Relaxed surfaces of Zr12O23 (P1)

Miller indices refer to the conventional cell with roughly a = 7.3 Å, b = 7.5 Å, c = 8.5 Å, alpha = 87.0°, beta = 94.8°, gamma = 114.6°. A slab's termination, or an adsorbate's site, needn't be the most stable one. Unless it was free, the lattice is the bulk crystal's, which may come from another functional.

A (20-1) slab (92 O and 48 Zr atoms), relaxed in r2SCAN with the first 64 atoms held:
140
Lattice="7.463 0 0 -2.0956 17.9132 0 0 0 27.0034" pbc="T T F"
O 0.442 13.22 11.031
O 6.858 1.26 11.058
O 3.727 7.212 11.095
O 4.135 13.701 11.231
O 3.027 1.756 11.257
O -0.202 7.676 11.281
Zr 5.112 2.582 11.575
Zr 1.927 8.567 11.595
Zr -1.257 14.525 11.571
O 6.806 3.737 11.69
O 3.605 9.714 11.693
O 0.448 15.678 11.712
Zr 1.06 2.416 11.846
Zr 2.154 14.366 11.828
Zr 5.356 8.396 11.852
Zr 0.117 5.63 12.001
Zr 4.395 11.601 11.999
Zr 1.215 17.568 12.011
O 2.93 16.248 12.127
O 1.827 4.295 12.191
O 6.105 10.297 12.167
Zr 3.524 5.446 12.258
Zr 0.339 11.435 12.266
Zr 4.632 17.38 12.265
O 1.347 0.31 12.619
O 2.422 12.273 12.576
O 4.983 0.804 12.775
O 1.787 6.783 12.778
O -1.4 12.751 12.797
O 4.398 3.687 13.167
O 1.176 9.656 13.172
O 5.464 15.636 13.167
O 0.544 2.391 13.847
O 4.859 8.366 13.831
O 1.686 14.362 13.84
O -0.059 5.298 14.196
O 4.261 11.251 14.224
O 1.13 17.203 14.26
O 3.635 5.779 14.397
O 0.431 11.747 14.422
O 4.664 17.667 14.447
Zr 5.705 6.603 14.736
Zr 2.515 12.573 14.74
Zr 1.427 0.646 14.761
O 3.104 1.793 14.859
O -0.053 7.756 14.877
O 4.209 13.729 14.855
Zr 4.855 0.474 15.017
Zr 1.653 6.444 14.994
Zr 5.927 12.408 15.012
Zr 3.895 3.679 15.164
Zr 0.714 9.646 15.176
Zr 4.983 15.621 15.166
O 5.604 2.375 15.333
O 2.429 8.326 15.292
Zr -0.162 3.514 15.432
Zr 4.132 9.459 15.43
O -0.77 14.287 15.356
Zr 0.928 15.438 15.424
O 1.921 4.351 15.741
O 6.214 10.302 15.785
O 2.386 10.796 15.941
O -0.809 16.774 15.944
O 5.562 4.829 15.962
O 3.662 0.194 7.536
O 0.507 6.21 7.522
O 4.768 12.171 7.541
O 3.063 3.278 7.961
O 6.725 3.552 8.046
O -0.111 9.244 7.969
O 4.231 15.181 8.026
O 3.529 9.511 8.061
O 0.205 15.405 8.055
Zr 1.271 4.613 8.401
O 3.079 5.753 8.422
Zr 5.564 10.58 8.408
O -0.102 11.727 8.365
Zr 2.414 16.58 8.436
O 4.139 17.704 8.428
O 1.188 0.367 8.69
Zr 4.716 4.341 8.667
O 5.478 6.312 8.678
Zr 1.539 10.299 8.686
Zr -1.624 16.275 8.684
O 2.298 12.239 8.811
Zr 0.546 13.596 8.946
Zr 2.959 1.419 8.965
Zr 6.965 1.666 8.953
Zr -0.216 7.378 8.958
Zr 3.786 7.623 8.965
Zr 4.038 13.335 8.982
O 4.991 2.256 9.468
O 1.815 8.209 9.506
O 5.455 8.704 9.646
O 2.233 14.686 9.625
O 1.172 2.739 9.664
O 0.635 5.611 10.009
O 4.965 11.598 10.027
O 1.701 17.558 10.022
O 4.347 4.435 10.644
O 5.421 16.348 10.644
O 1.097 10.368 10.652
O 0.609 1.665 16.364
O 4.915 7.652 16.353
O 1.738 13.619 16.361
O 4.336 0.461 16.991
O 1.151 6.461 16.978
O 5.338 12.407 16.988
O 3.785 3.362 17.343
O 4.826 15.351 17.324
O 0.68 9.298 17.373
O -0.034 3.843 17.533
O 1.076 15.802 17.51
O 4.162 9.743 17.592
Zr 1.987 4.695 18.05
Zr -0.925 16.412 18.039
Zr 5.455 4.418 18.068
Zr 2.254 10.505 18.062
Zr -1.226 10.67 18.072
Zr 3.084 16.654 18.069
Zr 0.246 1.769 18.349
O 3.772 5.742 18.316
Zr 4.59 7.683 18.319
O 0.527 11.769 18.255
Zr 1.322 13.74 18.332
O 4.866 17.705 18.375
O 1.895 0.347 18.559
Zr 3.685 1.485 18.603
Zr 0.456 7.46 18.575
O 2.937 12.338 18.64
Zr 4.754 13.459 18.594
O 6.16 6.278 18.662
O -0.696 14.516 18.923
O 5.707 2.543 18.96
O 1.891 2.819 19.049
O 6.189 8.793 19.018
O 2.978 14.781 19.055
O 1.297 5.888 19.461
O 5.522 11.861 19.478
O 2.356 17.846 19.517

A (011) slab (46 O and 24 Zr atoms), relaxed in r2SCAN with the first 25 atoms held:
70
Lattice="7.3456 0 0 -2.4392 10.7377 0 0 0 25.9027" pbc="T T F"
O 5.57 5.839 11.312
Zr 4.607 1.637 11.63
O 3.058 3.19 11.89
O 1.307 7.625 11.855
Zr 1.185 1.986 11.962
O 6.609 1.261 12.06
O 2.241 10.275 12.109
Zr 0.334 9.558 12.233
O 0.251 3.923 12.304
O -1.559 8.306 12.263
Zr 4.234 9.921 12.538
O 3.288 5.68 12.865
O 1.275 0.079 13.037
Zr 5.198 6.591 13.416
O 4.335 1.871 13.662
O 3.644 8.193 13.701
Zr 1.769 6.94 13.751
O 5.276 4.487 13.926
O -0.162 6.233 13.862
O 1.475 2.514 14.05
Zr 3.346 3.755 14.007
O 0.826 8.846 14.111
Zr -0.082 4.119 14.319
O 3.899 10.678 14.657
O 1.809 5.005 14.9
O 6.461 1.34 7.567
O 3.006 1.827 7.921
Zr 0.908 2.225 8.182
O 5.003 8.547 8.268
O -0.535 3.811 8.351
Zr 4.975 2.777 8.505
O 2.074 9.218 8.628
Zr 4.014 10.172 8.647
O 3.848 4.384 8.731
O 1.09 0.32 8.785
Zr 0.657 10.725 9.082
O -0.258 6.605 9.374
O 4.865 0.95 9.597
Zr 1.552 7.454 9.89
O 0.899 2.707 10.078
O 3.577 6.992 10.104
Zr 5.495 7.777 10.084
O 0.01 9.085 10.207
Zr -0.224 4.649 10.338
O 1.686 5.349 10.297
O 5.3 3.32 10.512
O 4.429 9.651 10.533
Zr 3.675 4.928 10.658
Zr 0.895 0.824 15.298
O 4.952 6.82 15.442
O 6.569 2.513 15.476
O 2.885 0.389 15.604
Zr 4.782 1.132 15.645
O 2.094 7.455 15.789
O -1.448 9.471 15.817
O 3.6 3.061 15.907
Zr 3.942 8.745 15.874
Zr 0.574 9.037 16.065
O 2.368 9.918 16.601
Zr 1.439 5.706 16.855
O 0.737 1.344 17.194
O 3.432 5.458 17.345
Zr 5.379 6.367 17.325
O 0.013 7.146 17.299
Zr -0.354 3.002 17.461
O 5.052 1.94 17.619
O 4.456 8.023 17.706
Zr 3.673 3.51 17.793
O 1.51 3.91 18.04
O 5.545 4.422 18.263

A (001) slab (46 O and 24 Zr atoms), relaxed in r2SCAN with the first 31 atoms held:
70
Lattice="7.3456 0 0 -3.1466 6.7673 0 0 0 31.6516" pbc="T T F"
O 2.14 3.032 12.092
O -1.317 4.1 12.29
O 0.88 6.456 12.513
O 3.746 5.717 12.805
O 6.412 1.483 13.211
O 1.885 0.761 13.48
O 4.122 3.069 13.689
O 0.664 4.199 13.89
Zr 2.188 2.739 14.334
Zr -1.243 3.211 14.263
Zr 0.009 0.037 14.503
Zr 0.292 6.325 14.576
O -1.619 5.334 14.963
O 2.277 6.461 15.131
O 0.318 2.019 15.348
O 3.149 1.292 15.638
O 2.691 3.818 16.013
O 5.497 3.043 16.343
O 0.37 5.447 16.555
O 4.248 6.536 16.738
Zr 2.357 5.535 17.086
Zr -1.56 5.065 17.185
Zr 3.624 2.366 17.341
Zr -0.299 1.89 17.415
O 1.703 2.002 17.975
O 3.915 4.343 18.195
O -0.572 3.643 18.468
O -1.1 6.135 18.881
O 1.767 5.484 19.126
O -0.226 0.99 19.372
O 3.715 2.056 19.509
O 3.317 3.568 7.622
O -1.114 2.785 7.957
O 0.985 5.486 7.976
O -2.658 6.349 8.141
Zr 2.962 5.261 8.561
Zr -0.727 4.822 8.694
Zr 4.319 2.324 8.845
Zr 0.313 1.547 8.91
O 2.428 1.556 9.313
O 4.631 4.139 9.744
O 0.314 3.484 9.896
O -0.491 5.856 10.428
O 2.463 5.274 10.609
O 0.451 0.876 10.881
O 4.378 1.858 10.991
Zr 2.471 0.897 11.363
Zr 5.888 0.443 11.505
Zr 0.601 4.481 11.673
Zr 4.041 4.019 11.769
Zr 1.773 1.105 19.884
Zr 5.221 0.661 20.006
Zr -0.064 4.699 20.172
Zr 3.343 4.229 20.297
O 1.475 3.241 20.602
O 5.365 4.229 20.806
O 0.164 6.67 21.032
O 3.115 5.985 21.257
O 5.537 1.661 21.762
O 1.146 0.986 21.904
O 3.385 3.491 22.364
O 0.023 4.402 22.41
Zr 1.442 2.766 22.832
Zr 5.456 3.521 22.762
Zr 6.533 0.235 23.027
Zr -0.357 6.588 23.084
O -2.177 5.577 23.508
O 1.627 6.445 23.698
O -0.467 2.22 23.773
O 2.452 1.522 24.033

A (10-1) slab (46 O and 24 Zr atoms), relaxed in r2SCAN with the first 26 atoms held:
70
Lattice="7.463 0 0 -2.5963 10.4809 0 0 0 25.6896" pbc="T T F"
Zr 5.426 7.121 10.996
O 4.358 2.911 11.091
O 1.3 8.731 11.871
Zr 0.213 4.538 11.987
O -0.554 2.646 12.272
Zr 3.631 4.436 12.285
O 6.903 0.097 12.365
O 3.134 0.617 12.412
O 5.713 5.347 12.369
O 1.885 5.865 12.368
Zr 5.205 1.504 12.486
O 1.928 3.315 12.495
Zr 1.152 1.431 12.779
O 4.91 7.701 12.91
O 4.462 3.046 13.672
Zr 0.798 9.327 13.777
O 0.007 7.436 14.056
Zr 4.204 9.25 14.082
O -1.176 10.142 14.124
O 5.061 0.183 14.191
O 0.129 4.87 14.241
O 3.663 5.368 14.279
Zr 5.793 6.314 14.309
O 2.507 8.135 14.332
Zr 1.758 6.227 14.605
O 0.685 2.034 14.699
O 0.575 3.7 7.533
O 3.177 3.445 8.511
Zr 3.897 5.324 8.649
O 5.586 6.476 8.63
Zr -0.1 5.195 8.669
O 1.943 6.058 8.692
O 3.092 1.017 8.829
O 6.826 1.244 8.79
Zr 1.323 2.387 8.831
O 5.609 3.988 8.767
Zr 4.791 2.184 9.213
O 1.09 8.628 9.316
O 0.672 3.843 10.081
O 3.746 8.292 10.276
Zr 4.432 10.26 10.262
Zr 0.419 10.112 10.416
Zr 1.906 7.296 10.508
O 5.083 0.529 10.573
O 1.221 1.062 10.613
O 3.803 5.735 10.6
O -0.103 6.248 10.613
O -1.337 9 10.603
O 4.994 7.804 15.55
Zr 3.946 3.645 15.661
O 0.685 9.693 15.948
O 3.265 1.743 15.988
Zr -0.033 3.446 16.022
O 5.655 4.996 15.97
O 4.308 10.224 15.98
Zr 1.491 0.664 16.158
Zr 4.96 0.486 16.299
O 5.646 2.432 16.356
O 1.229 6.91 16.503
O 0.845 2.154 17.245
Zr 4.568 8.553 17.398
Zr 0.544 8.426 17.595
O 3.788 4.248 17.733
O -1.223 9.754 17.743
Zr 1.983 5.403 17.77
O 2.553 9.467 17.771
O 0.039 4.703 17.868
Zr 5.499 5.471 17.931
O 3.815 6.765 18.047
O -1.165 7.306 18.076
